Relaxed structures from a DFT study of the etch step ClF3(g) → ClF2 (near the surface, with no covalent bond to it) + F (on its neighbour N), with none of the surface's bonds parted, where the ClF2 is held as an anion (the first reaction of ClF3 near the Si-N back bond of (*N)SiF3; once the site has reacted with 2 HF; the site also has a dative bond to *NH2) on β-Si3N4(0001) with 6.0 NH2 and 6.0 NH per nm²

They can include metastable forms and reference structures, such as a clean host or a free molecule. Learned potentials proposed many of the starting structures, and made any amorphous part.

A slab (ClF6H45N68Si45), relaxed in r2SCAN+rVV10 with the first 60 atoms held:
165
Lattice="13.1581 0 0 -6.5791 11.3953 0 0 0 27.5" pbc="T T F"
H 10.91 0.98 6
H 6.86 1.36 6
H 1.97 1.46 6
H 4.33 4.77 6
H 0.28 5.16 6
H 8.55 5.26 6
H -2.25 8.57 6
H 6.86 8.96 6
H 1.97 9.06 6
H 4.55 1.87 6.36
H -0.66 2.73 6.36
H 9.27 3 6.36
H -2.03 5.66 6.36
H 5.92 6.52 6.36
H 2.69 6.8 6.36
H 4.55 9.46 6.36
H -0.66 10.32 6.36
H -3.89 10.6 6.36
N 8.77 0 7.2
Si 10.49 0.21 7.2
Si 7.73 1.38 7.2
Si 1.52 2.21 7.2
N -0.2 2.39 7.2
N 4.61 2.43 7.2
N 8.75 2.78 7.2
N 2.19 3.8 7.2
Si 3.91 4.01 7.2
Si 1.15 5.18 7.2
Si 8.1 6.01 7.2
N -1.97 6.22 7.2
N 6.38 6.19 7.2
N 2.17 6.58 7.2
N 8.768 7.6 7.2
Si -2.67 7.81 7.2
Si 7.73 8.98 7.2
Si 1.52 9.8 7.2
N -0.2 9.99 7.2
N 4.61 10.02 7.2
N -4.41 10.38 7.2
N 4.39 0 8.65
N 10.98 1.02 8.65
N 1.97 1.37 8.65
N 6.78 1.41 8.65
Si 5.06 1.59 8.65
Si -1.15 2.42 8.65
Si 9.25 3.59 8.65
N -2.19 3.8 8.65
N 4.41 4.82 8.65
N 0.2 5.2 8.65
N 8.55 5.17 8.65
Si -1.52 5.39 8.65
Si 5.43 6.22 8.65
Si 2.67 7.38 8.65
N 4.39 7.6 8.65
N -2.17 8.62 8.65
N 1.97 8.97 8.65
N 6.78 9 8.65
Si 5.06 9.19 8.65
Si -1.15 10.02 8.65
Si -3.91 11.18 8.65
N 8.79 0.006 10.148
Si 10.513 0.206 10.12
Si 7.745 1.389 10.099
Si 1.512 2.202 10.104
N -0.217 2.394 10.122
N 4.634 2.426 10.088
N 8.764 2.79 10.095
N 2.191 3.79 10.147
Si 3.913 4.003 10.111
Si 1.155 5.181 10.109
Si 8.071 6.001 10.104
N -1.959 6.23 10.079
N 6.343 6.161 10.109
N 2.173 6.586 10.091
N 8.764 7.586 10.114
Si -2.677 7.808 10.098
Si 7.733 8.972 10.099
Si 1.516 9.807 10.105
N -0.207 9.988 10.092
N 4.626 10.014 10.1
N -4.392 10.364 10.093
N 2.02 1.343 11.499
Si 5.098 1.592 11.538
Si 9.23 3.618 11.547
Si -1.516 5.419 11.536
Si 2.676 7.396 11.546
N -2.192 8.619 11.545
N 6.794 8.987 11.547
Si -3.87 11.156 11.547
N 4.422 0.003 11.628
N 11.036 1.006 11.604
N 6.813 1.425 11.557
Si -1.18 2.455 11.558
N 10.945 3.83 11.604
N 4.343 4.792 11.591
N 0.205 5.206 11.563
N 8.514 5.178 11.556
Si 5.393 6.174 11.578
N 4.389 7.586 11.64
N 1.961 8.97 11.555
Si 5.085 9.165 11.551
Si -1.153 9.997 11.554
H 2.6 1.983 12.036
N 4.514 2.454 12.889
N 8.758 2.727 12.928
N -2.044 6.283 12.897
N 2.204 6.505 12.916
N -0.147 10 12.935
N 4.571 10.025 12.936
N -4.364 10.303 12.939
Si 10.475 0.184 13.042
Si 7.731 1.365 13.023
Si 1.122 5.202 13.047
Si 8.106 6.016 13.02
N 6.405 6.184 12.956
Si -2.707 7.85 13.029
Si 7.724 8.973 13.017
Si 1.544 9.792 13.024
Si 3.794 3.999 13.066
N 8.751 7.605 13.138
N -0.382 2.678 13.172
N 2.191 11.393 13.182
N 2.062 3.764 13.329
H -0.612 3.643 13.453
H 4.243 1.818 13.629
H -2.358 5.659 13.635
H 2.941 6.482 13.619
H 6.06 6.849 13.648
H 4.183 9.386 13.629
H -0.51 10.643 13.635
H 9.352 2.932 13.721
H -4.44 10.925 13.736
H -1.054 2.148 13.775
F 0.694 0.801 14.145
Si 1.271 2.36 14.095
N 6.729 1.327 14.425
N 8.673 5.2 14.439
N 0.074 5.315 14.404
N 6.748 8.922 14.435
N 2.11 8.966 14.427
N 11.004 0.964 14.503
N 4.289 4.88 14.454
H -0.516 6.127 14.495
N -2.179 8.503 14.528
H 6.085 2.085 14.597
H 5.263 5.094 14.595
H 1.794 8.022 14.598
H -1.197 8.747 14.555
H 6.117 9.692 14.597
F 2.697 1.74 14.677
H 8.175 4.373 14.735
H 11.854 0.626 14.936
H -2.712 9.292 14.87
H 10.302 1.153 15.202
H 8.83 5.818 15.224
H 7.151 0.992 15.278
H 3.788 4.706 15.312
H 0.456 5.01 15.287
H 7.266 8.697 15.274
H 2.113 9.511 15.277
F 0.684 2.863 15.524
F 2.177 5.052 16.938
F 3.05 2.926 17.221
Cl 1.936 3.738 18.046
F 1.791 2.385 19.08

A slab (ClF6H45N68Si45), relaxed in r2SCAN+rVV10 with the first 60 atoms held:
165
Lattice="13.1581 0 0 -6.5791 11.3953 0 0 0 27.5" pbc="T T F"
H 10.91 0.98 6
H 6.86 1.36 6
H 1.97 1.46 6
H 4.33 4.77 6
H 0.28 5.16 6
H 8.55 5.26 6
H -2.25 8.57 6
H 6.86 8.96 6
H 1.97 9.06 6
H 4.55 1.87 6.36
H -0.66 2.73 6.36
H 9.27 3 6.36
H -2.03 5.66 6.36
H 5.92 6.52 6.36
H 2.69 6.8 6.36
H 4.55 9.46 6.36
H -0.66 10.32 6.36
H -3.89 10.6 6.36
N 8.77 0 7.2
Si 10.49 0.21 7.2
Si 7.73 1.38 7.2
Si 1.52 2.21 7.2
N -0.2 2.39 7.2
N 4.61 2.43 7.2
N 8.75 2.78 7.2
N 2.19 3.8 7.2
Si 3.91 4.01 7.2
Si 1.15 5.18 7.2
Si 8.1 6.01 7.2
N -1.97 6.22 7.2
N 6.38 6.19 7.2
N 2.17 6.58 7.2
N 8.768 7.6 7.2
Si -2.67 7.81 7.2
Si 7.73 8.98 7.2
Si 1.52 9.8 7.2
N -0.2 9.99 7.2
N 4.61 10.02 7.2
N -4.41 10.38 7.2
N 4.39 0 8.65
N 10.98 1.02 8.65
N 1.97 1.37 8.65
N 6.78 1.41 8.65
Si 5.06 1.59 8.65
Si -1.15 2.42 8.65
Si 9.25 3.59 8.65
N -2.19 3.8 8.65
N 4.41 4.82 8.65
N 0.2 5.2 8.65
N 8.55 5.17 8.65
Si -1.52 5.39 8.65
Si 5.43 6.22 8.65
Si 2.67 7.38 8.65
N 4.39 7.6 8.65
N -2.17 8.62 8.65
N 1.97 8.97 8.65
N 6.78 9 8.65
Si 5.06 9.19 8.65
Si -1.15 10.02 8.65
Si -3.91 11.18 8.65
N 8.773 0.009 10.129
Si 10.493 0.207 10.11
Si 7.732 1.395 10.105
Si 1.501 2.211 10.095
N -0.223 2.413 10.098
N 4.628 2.421 10.096
N 8.759 2.796 10.1
Si 3.912 3.997 10.114
Si 1.157 5.182 10.12
Si 8.091 6.002 10.102
N -1.935 6.221 10.095
N 6.362 6.18 10.096
N 2.173 6.589 10.092
N 8.775 7.588 10.129
Si -2.659 7.801 10.108
Si 7.745 8.977 10.093
Si 1.505 9.814 10.098
N -0.218 9.99 10.097
N 4.619 10.016 10.096
N -4.369 10.352 10.088
N 2.195 3.801 10.16
N 1.978 1.319 11.443
Si 5.411 6.211 11.543
Si 2.67 7.414 11.533
N 1.956 8.981 11.546
Si 5.076 9.182 11.547
Si -3.9 11.18 11.547
N 11.01 0.991 11.578
N 6.79 1.426 11.562
Si 5.064 1.586 11.556
Si -1.161 2.416 11.56
Si 9.253 3.614 11.551
N -2.189 3.808 11.625
N 4.385 4.805 11.586
N 0.244 5.192 11.607
N 8.547 5.188 11.557
Si -1.489 5.385 11.552
N 4.387 7.6 11.622
N -2.173 8.602 11.562
N 6.798 9.013 11.552
Si -1.16 9.998 11.562
N -2.181 11.389 11.661
H 1.69 1.765 12.305
N 4.522 2.457 12.933
N 8.748 2.73 12.929
N 6.448 6.248 12.894
N -2.049 6.253 12.896
N 2.215 6.539 12.915
N -0.155 9.999 12.944
N -4.448 10.361 12.941
Si 10.486 0.206 13.043
Si 7.728 1.357 13.02
N -0.2 2.455 12.992
Si 8.133 6.025 13.017
Si -2.663 7.833 13.05
Si 7.765 8.968 12.988
Si 1.534 9.806 13.013
N 4.54 9.999 12.962
Si 3.956 4.061 13.091
Si 1.141 5.234 13.108
N 2.195 11.39 13.139
N -4.377 7.613 13.183
H -0.314 1.593 13.523
H 3.978 9.367 13.541
H 4.215 1.796 13.638
H -0.551 3.189 13.603
N 2.255 3.958 13.591
H -2.334 5.631 13.645
H 2.93 6.593 13.633
H -0.506 10.654 13.641
H 9.32 2.935 13.737
H 5.916 6.438 13.733
H -3.964 10.6 13.798
H 5.841 9.498 14.218
F 2.145 1.327 14.427
N 6.752 1.298 14.438
N 0.076 5.372 14.441
H -0.573 6.145 14.444
N 2.123 8.987 14.416
N 11.142 0.886 14.471
N 4.632 4.901 14.453
N 8.605 5.209 14.46
N -2.143 8.496 14.526
N 6.742 9.054 14.457
H 6.09 2.035 14.627
H 5.625 4.771 14.599
H 1.748 8.076 14.637
H -1.212 8.872 14.6
H 8.182 4.333 14.725
H 10.961 1.82 14.799
Si 1.95 2.844 14.82
H 6.568 8.171 14.924
H -2.796 8.971 15.133
H 2.197 9.56 15.246
H 11.285 0.256 15.253
H 7.212 0.985 15.28
H 4.15 4.694 15.317
H 8.805 5.789 15.261
H 0.406 5.165 15.37
F 0.593 2.938 15.614
F -4.158 10.187 15.807
F 3.042 3.023 15.967
Cl -5.938 10.294 16.115
F 5.429 10.309 16.414
F -5.663 11.34 17.48

A slab (ClF6H45N68Si45), relaxed in r2SCAN+rVV10 with the first 60 atoms held:
165
Lattice="13.1581 0 0 -6.5791 11.3953 0 0 0 27.5" pbc="T T F"
H 10.91 0.98 6
H 6.86 1.36 6
H 1.97 1.46 6
H 4.33 4.77 6
H 0.28 5.16 6
H 8.55 5.26 6
H -2.25 8.57 6
H 6.86 8.96 6
H 1.97 9.06 6
H 4.55 1.87 6.36
H -0.66 2.73 6.36
H 9.27 3 6.36
H -2.03 5.66 6.36
H 5.92 6.52 6.36
H 2.69 6.8 6.36
H 4.55 9.46 6.36
H -0.66 10.32 6.36
H -3.89 10.6 6.36
N 8.77 0 7.2
Si 10.49 0.21 7.2
Si 7.73 1.38 7.2
Si 1.52 2.21 7.2
N -0.2 2.39 7.2
N 4.61 2.43 7.2
N 8.75 2.78 7.2
N 2.19 3.8 7.2
Si 3.91 4.01 7.2
Si 1.15 5.18 7.2
Si 8.1 6.01 7.2
N -1.97 6.22 7.2
N 6.38 6.19 7.2
N 2.17 6.58 7.2
N 8.768 7.6 7.2
Si -2.67 7.81 7.2
Si 7.73 8.98 7.2
Si 1.52 9.8 7.2
N -0.2 9.99 7.2
N 4.61 10.02 7.2
N -4.41 10.38 7.2
N 4.39 0 8.65
N 10.98 1.02 8.65
N 1.97 1.37 8.65
N 6.78 1.41 8.65
Si 5.06 1.59 8.65
Si -1.15 2.42 8.65
Si 9.25 3.59 8.65
N -2.19 3.8 8.65
N 4.41 4.82 8.65
N 0.2 5.2 8.65
N 8.55 5.17 8.65
Si -1.52 5.39 8.65
Si 5.43 6.22 8.65
Si 2.67 7.38 8.65
N 4.39 7.6 8.65
N -2.17 8.62 8.65
N 1.97 8.97 8.65
N 6.78 9 8.65
Si 5.06 9.19 8.65
Si -1.15 10.02 8.65
Si -3.91 11.18 8.65
N 8.791 0.006 10.141
Si 10.513 0.208 10.123
Si 7.743 1.388 10.102
Si 1.511 2.202 10.104
N -0.217 2.397 10.121
N 4.634 2.426 10.088
N 8.764 2.79 10.096
N 2.19 3.791 10.146
Si 3.911 4.002 10.112
Si 1.155 5.182 10.111
Si 8.073 6.001 10.107
N -1.96 6.231 10.077
N 6.344 6.16 10.11
N 2.174 6.586 10.09
N 8.764 7.586 10.11
Si -2.678 7.809 10.1
Si 7.733 8.97 10.101
Si 1.517 9.809 10.106
N -0.207 9.986 10.092
N 4.626 10.015 10.1
N -4.391 10.361 10.09
N 2.02 1.336 11.486
Si 5.094 1.589 11.542
Si -1.516 5.419 11.535
Si 2.678 7.399 11.546
N -2.192 8.618 11.545
N 6.794 8.986 11.547
Si -3.872 11.154 11.546
N 4.42 0 11.626
N 11.037 1.008 11.602
N 6.809 1.417 11.554
Si -1.174 2.454 11.565
Si 9.234 3.618 11.551
N -2.209 3.83 11.599
N 4.338 4.794 11.591
N 0.205 5.214 11.562
N 8.52 5.181 11.558
Si 5.394 6.172 11.581
N 4.391 7.587 11.64
N 1.963 8.972 11.553
Si 5.086 9.168 11.554
Si -1.153 9.996 11.556
H 2.556 1.98 12.061
N 4.502 2.451 12.89
N 8.754 2.728 12.926
N -2.048 6.283 12.893
N 2.204 6.511 12.915
N -0.148 9.996 12.937
N 4.575 10.031 12.937
N -4.368 10.302 12.936
Si 10.473 0.19 13.045
Si 7.728 1.367 13.024
Si 8.105 6.013 13.027
N 6.404 6.169 12.958
Si -2.71 7.85 13.029
Si 7.722 8.971 13.019
Si 1.544 9.796 13.023
Si 3.792 3.999 13.066
Si 1.117 5.214 13.051
N 8.75 7.604 13.131
N 8.77 -0.001 13.165
N -0.375 2.671 13.178
N 2.059 3.779 13.327
H -0.634 3.627 13.458
H -2.327 5.66 13.644
H 2.934 6.494 13.625
H 4.192 9.393 13.633
H -0.509 10.641 13.638
H 4.268 1.825 13.652
H 6.043 6.799 13.672
H -4.432 10.919 13.739
H -1.036 2.116 13.776
H 9.197 3.074 13.768
F 0.777 0.835 14.175
Si 1.286 2.407 14.154
N 6.731 1.321 14.424
N 0.078 5.346 14.408
N 6.75 8.918 14.438
N 2.114 8.974 14.427
N 11.019 0.954 14.502
N 4.283 4.876 14.465
N 8.66 5.199 14.453
H -0.509 6.158 14.515
N -2.183 8.496 14.529
H 6.145 2.117 14.631
H 5.271 4.988 14.638
H 1.79 8.035 14.604
H -1.205 8.751 14.565
H 6.122 9.686 14.615
F 2.719 1.87 14.796
H 8.06 4.483 14.842
H -2.729 9.259 14.903
H 11.835 0.583 14.968
H 10.333 1.267 15.171
H 8.922 5.839 15.192
H 7.182 1.003 15.27
H 3.803 4.576 15.304
H 0.37 4.947 15.286
H 7.259 8.664 15.274
H 2.121 9.525 15.274
F 0.637 2.927 15.539
F 6.618 3.854 16.398
F 5.731 1.816 17.267
Cl 5.547 3.429 17.728
F 4.531 2.907 18.99

A slab (ClF6H45N68Si45), relaxed in r2SCAN+rVV10 with the first 60 atoms held:
165
Lattice="13.1581 0 0 -6.5791 11.3953 0 0 0 27.5" pbc="T T F"
H 10.91 0.98 6
H 6.86 1.36 6
H 1.97 1.46 6
H 4.33 4.77 6
H 0.28 5.16 6
H 8.55 5.26 6
H -2.25 8.57 6
H 6.86 8.96 6
H 1.97 9.06 6
H 4.55 1.87 6.36
H -0.66 2.73 6.36
H 9.27 3 6.36
H -2.03 5.66 6.36
H 5.92 6.52 6.36
H 2.69 6.8 6.36
H 4.55 9.46 6.36
H -0.66 10.32 6.36
H -3.89 10.6 6.36
N 8.77 0 7.2
Si 10.49 0.21 7.2
Si 7.73 1.38 7.2
Si 1.52 2.21 7.2
N -0.2 2.39 7.2
N 4.61 2.43 7.2
N 8.75 2.78 7.2
N 2.19 3.8 7.2
Si 3.91 4.01 7.2
Si 1.15 5.18 7.2
Si 8.1 6.01 7.2
N -1.97 6.22 7.2
N 6.38 6.19 7.2
N 2.17 6.58 7.2
N 8.768 7.6 7.2
Si -2.67 7.81 7.2
Si 7.73 8.98 7.2
Si 1.52 9.8 7.2
N -0.2 9.99 7.2
N 4.61 10.02 7.2
N -4.41 10.38 7.2
N 4.39 0 8.65
N 10.98 1.02 8.65
N 1.97 1.37 8.65
N 6.78 1.41 8.65
Si 5.06 1.59 8.65
Si -1.15 2.42 8.65
Si 9.25 3.59 8.65
N -2.19 3.8 8.65
N 4.41 4.82 8.65
N 0.2 5.2 8.65
N 8.55 5.17 8.65
Si -1.52 5.39 8.65
Si 5.43 6.22 8.65
Si 2.67 7.38 8.65
N 4.39 7.6 8.65
N -2.17 8.62 8.65
N 1.97 8.97 8.65
N 6.78 9 8.65
Si 5.06 9.19 8.65
Si -1.15 10.02 8.65
Si -3.91 11.18 8.65
N 8.789 0 10.121
Si 10.509 0.206 10.119
Si 7.743 1.382 10.098
Si 1.511 2.207 10.099
N -0.215 2.393 10.118
N 4.632 2.426 10.091
N 8.76 2.788 10.097
N 2.19 3.793 10.13
Si 3.911 4.005 10.112
Si 1.155 5.183 10.11
Si 8.076 5.999 10.108
N -1.963 6.234 10.079
N 6.346 6.162 10.116
N 2.177 6.585 10.092
N 8.765 7.588 10.1
Si -2.677 7.811 10.096
Si 7.734 8.974 10.1
Si 1.516 9.803 10.105
N -0.209 9.982 10.093
N 4.631 10.014 10.106
N -4.392 10.365 10.091
N 2.03 1.347 11.482
N 6.807 1.383 11.543
Si -1.519 5.408 11.529
N -2.202 8.628 11.544
N 1.969 8.965 11.549
Si -3.869 11.163 11.543
N 4.418 0.004 11.631
N 11.019 1.016 11.588
Si 5.097 1.595 11.55
Si -1.185 2.453 11.555
Si 9.229 3.605 11.563
N 10.944 3.827 11.575
N 4.322 4.806 11.585
N 0.204 5.199 11.56
N 8.541 5.192 11.56
Si 5.396 6.173 11.593
Si 2.683 7.39 11.555
N 4.396 7.588 11.65
N 6.802 8.987 11.552
Si 5.084 9.171 11.569
Si -1.149 10.005 11.564
H 2.569 1.987 12.064
N 4.558 2.485 12.892
N 8.727 2.734 12.938
N -2.042 6.285 12.879
N 2.194 6.499 12.918
N -0.144 9.981 12.937
N 4.6 10.058 12.941
N -4.38 10.313 12.924
Si 10.469 0.207 13.049
Si 7.717 1.356 13.041
Si 8.123 6.015 13.048
N 6.421 6.149 12.956
Si -2.706 7.852 13.037
Si 7.722 8.968 13.04
Si 1.556 9.796 13.024
Si 3.789 4.004 13.082
Si 1.131 5.177 13.051
N 8.759 7.612 13.11
N 2.196 11.392 13.111
N -0.396 2.668 13.158
N 2.053 3.732 13.285
H -0.645 3.622 13.442
H 2.922 6.475 13.637
H -0.475 10.654 13.634
H 4.445 1.909 13.721
H -1.915 5.765 13.737
H 4.293 9.429 13.681
H -1.067 2.111 13.76
H 8.774 3.352 13.762
H 5.989 6.607 13.755
H -4.302 10.876 13.765
F 0.628 0.772 14.106
Si 1.263 2.309 14.066
N 6.734 1.202 14.415
N 0.095 5.327 14.425
N 2.135 8.997 14.427
N 10.983 1.004 14.491
F 2.685 1.634 14.52
N 4.219 4.93 14.458
N 8.595 5.149 14.455
N -2.173 8.489 14.524
N 6.775 8.926 14.459
H 1.845 8.052 14.63
H -1.248 8.886 14.584
H 5.191 4.941 14.748
H -0.251 6.249 14.653
H 6.242 9.735 14.733
H 6.085 1.908 14.761
H 11.746 0.616 15.027
H 9.342 5.574 14.99
H 10.282 1.413 15.091
H 7.822 4.982 15.105
H -2.821 9.006 15.099
H 7.209 0.843 15.236
H 3.72 4.585 15.274
H 0.39 4.835 15.258
H 7.187 8.466 15.258
H 2.171 9.556 15.268
F 0.728 2.848 15.487
F 5.026 2.654 16.015
F 6.499 5.036 16.353
Cl 6.918 3.303 16.89
F 7.355 1.647 17.319
